Relaxed structures: Hf(0001) on KMgF3(110) (cubic perovskite structure)

The metal film is strained to fit the substrate, and the learned potential PET-MAD placed it. DFT then relaxed the substrate's upper half and the film's two nearest planes, with the rest of the film rigid.

The interface (36 F, 40 Hf, 12 K and 12 Mg atoms), relaxed in r2SCAN+rVV10:
100
Lattice="-5.6033 0 0 0 -15.8485 0 0 0 28.7936" pbc="T T F"
F -1.379 -13.869 5.5
F -1.379 -9.907 5.5
F -1.379 -5.945 5.5
F -1.379 -1.983 5.5
K -0.12 -11.889 6.448
K -0.12 -7.927 6.448
K -0.12 -3.965 6.448
K -0.12 -0.003 6.448
F -2.992 -11.888 6.668
F -2.992 -7.926 6.668
F -2.992 -3.963 6.668
F -2.992 -0.001 6.668
Mg -2.749 -13.869 6.76
Mg -2.749 -9.907 6.76
Mg -2.749 -5.945 6.76
Mg -2.749 -1.983 6.76
F -4.391 -13.869 7.838
F -4.391 -9.906 7.838
F -4.391 -5.944 7.838
F -4.391 -1.982 7.838
F -1.559 -13.868 8.272
F -1.559 -9.906 8.272
F -1.559 -5.944 8.272
F -1.559 -1.981 8.272
Mg 0 -13.867 9.455
K -2.802 -11.886 9.455
F 0 -11.886 9.455
Mg 0 -9.905 9.455
K -2.802 -7.924 9.455
F 0 -7.924 9.455
Mg 0 -5.943 9.455
K -2.802 -3.962 9.455
F 0 -3.962 9.455
Mg 0 -1.981 9.455
K -2.802 0 9.455
F 0 0 9.455
F -4.104 -13.867 10.711
F -4.1 -9.88 10.73
F -4.1 -2.006 10.729
F -4.154 -5.943 10.854
F -1.29 -13.867 10.978
F -1.291 -9.875 11.007
F -1.281 -5.943 11.017
F -1.291 -2.01 11.006
F -2.756 -15.83 12.083
F -2.757 -11.904 12.082
K -0.01 -15.8 12.161
K -0.011 -11.934 12.161
K -5.55 -8.015 12.222
F -2.827 -7.909 12.226
F -2.826 -3.976 12.224
K -5.55 -3.87 12.223
Mg -2.813 -13.867 12.257
Mg -2.81 -9.943 12.285
Mg -2.768 -5.943 12.26
Mg -2.81 -1.943 12.283
F -4.417 -13.867 13.386
F -4.38 -10.148 13.424
F -4.378 -1.736 13.425
F -3.076 -5.939 14.256
Hf -4.146 -13.867 15.463
Hf -4.078 -10.589 15.473
Hf -4.082 -1.296 15.475
Hf -1.276 -5.943 15.7
Hf -1.537 -15.45 15.77
Hf -1.538 -12.284 15.769
Hf -1.351 -9.148 15.797
Hf -4.188 -7.534 15.764
Hf -4.188 -4.356 15.762
Hf -1.352 -2.74 15.798
Hf -5.137 -15.458 18.016
Hf -5.138 -12.279 18.017
Hf -2.408 -13.869 18.131
Hf -2.397 -10.679 18.131
Hf -5.124 -9.16 18.108
Hf -2.326 -7.493 18.086
Hf -5.148 -5.945 18.111
Hf -2.326 -4.397 18.085
Hf -5.123 -2.73 18.108
Hf -2.397 -1.21 18.131
Hf -1.387 -15.454 20.691
Hf -4.188 -13.869 20.691
Hf -1.387 -12.284 20.691
Hf -4.188 -10.699 20.691
Hf -1.387 -9.114 20.691
Hf -4.188 -7.529 20.691
Hf -1.387 -5.945 20.691
Hf -4.188 -4.36 20.691
Hf -1.387 -2.775 20.691
Hf -4.188 -1.19 20.691
Hf -5.122 -15.454 23.205
Hf -2.32 -13.869 23.205
Hf -5.122 -12.284 23.205
Hf -2.32 -10.699 23.205
Hf -5.122 -9.114 23.205
Hf -2.32 -7.529 23.205
Hf -5.122 -5.945 23.205
Hf -2.32 -4.36 23.205
Hf -5.122 -2.775 23.205
Hf -2.32 -1.19 23.205

The substrate's slab alone (36 F, 12 K and 12 Mg atoms), relaxed in r2SCAN+rVV10:
60
Lattice="-5.6033 0 0 0 -15.8485 0 0 0 28.7936" pbc="T T F"
F -1.379 -13.869 5.5
F -1.379 -9.907 5.5
F -1.379 -5.945 5.5
F -1.379 -1.983 5.5
K -0.12 -11.889 6.448
K -0.12 -7.927 6.448
K -0.12 -3.965 6.448
K -0.12 -0.003 6.448
F -2.992 -11.888 6.668
F -2.992 -7.926 6.668
F -2.992 -3.963 6.668
F -2.992 -0.001 6.668
Mg -2.749 -13.869 6.76
Mg -2.749 -9.907 6.76
Mg -2.749 -5.945 6.76
Mg -2.749 -1.983 6.76
F -4.391 -13.869 7.838
F -4.391 -9.906 7.838
F -4.391 -5.944 7.838
F -4.391 -1.982 7.838
F -1.559 -13.868 8.272
F -1.559 -9.906 8.272
F -1.559 -5.944 8.272
F -1.559 -1.981 8.272
Mg 0 -13.867 9.455
K -2.802 -11.886 9.455
F 0 -11.886 9.455
Mg 0 -9.905 9.455
K -2.802 -7.924 9.455
F 0 -7.924 9.455
Mg 0 -5.943 9.455
K -2.802 -3.962 9.455
F 0 -3.962 9.455
Mg 0 -1.981 9.455
K -2.802 0 9.455
F 0 0 9.455
F -4.044 -13.868 10.638
F -4.044 -9.906 10.638
F -4.044 -5.944 10.638
F -4.044 -1.981 10.638
F -1.213 -13.868 11.072
F -1.213 -9.906 11.072
F -1.213 -5.944 11.072
F -1.213 -1.982 11.072
Mg -2.856 -13.869 12.15
F -2.613 -11.887 12.241
Mg -2.856 -9.906 12.15
F -2.613 -7.925 12.241
Mg -2.856 -5.944 12.15
F -2.613 -3.963 12.241
Mg -2.856 -1.982 12.15
F -2.613 -0.001 12.241
K -5.484 -11.888 12.459
K -5.484 -7.926 12.459
K -5.484 -3.964 12.459
K -5.484 -0.002 12.459
F -4.225 -13.869 13.409
F -4.225 -9.907 13.409
F -4.225 -5.945 13.409
F -4.225 -1.983 13.409

The strained film alone (40 Hf atoms), relaxed in r2SCAN+rVV10:
40
Lattice="-5.6033 0 0 0 -15.8485 0 0 0 28.7936" pbc="T T F"
Hf -2.244 -15.451 15.62
Hf -5.046 -13.866 15.62
Hf -2.244 -12.281 15.62
Hf -5.046 -10.696 15.62
Hf -2.244 -9.112 15.62
Hf -5.046 -7.527 15.62
Hf -2.244 -5.942 15.62
Hf -5.046 -4.357 15.62
Hf -2.244 -2.772 15.62
Hf -5.046 -1.187 15.62
Hf -0.407 -15.459 17.977
Hf -3.208 -13.875 17.977
Hf -0.407 -12.29 17.977
Hf -3.208 -10.705 17.977
Hf -0.407 -9.12 17.977
Hf -3.208 -7.535 17.977
Hf -0.407 -5.95 17.977
Hf -3.208 -4.365 17.977
Hf -0.407 -2.78 17.977
Hf -3.208 -1.196 17.977
Hf -2.221 -15.463 20.594
Hf -5.022 -13.878 20.594
Hf -2.221 -12.293 20.594
Hf -5.022 -10.708 20.594
Hf -2.221 -9.123 20.594
Hf -5.022 -7.538 20.594
Hf -2.221 -5.954 20.594
Hf -5.022 -4.369 20.594
Hf -2.221 -2.784 20.594
Hf -5.022 -1.199 20.594
Hf -0.353 -15.463 23.107
Hf -3.155 -13.878 23.107
Hf -0.353 -12.293 23.107
Hf -3.155 -10.708 23.107
Hf -0.353 -9.123 23.107
Hf -3.155 -7.538 23.107
Hf -0.353 -5.954 23.107
Hf -3.155 -4.369 23.107
Hf -0.353 -2.784 23.107
Hf -3.155 -1.199 23.107
